Relaxed surfaces of Ge3N4 (R-3m)

Miller indices refer to the conventional cell with roughly a = 3.0 Å, c = 29.6 Å. A slab's termination, or an adsorbate's site, needn't be the most stable one. Unless it was free, the lattice is the bulk crystal's, which may come from another functional.

A (0001) slab (6 Ge and 8 N atoms), relaxed in r2SCAN:
14
Lattice="3.0318 0 0 -1.5159 2.6256 0 0 0 30.7063" pbc="T T F"
N 0 0 6.949
Ge 1.516 0.875 7.539
N 1.516 0.875 9.407
Ge 0 0 10.421
N 0 1.75 11.435
Ge 0 1.75 13.303
N 0 0 13.887
N 0 1.75 16.819
Ge 0 0 17.404
N 0 0 19.271
Ge 0 1.75 20.285
N 1.516 0.875 21.299
Ge 1.516 0.875 23.168
N 0 1.75 23.757
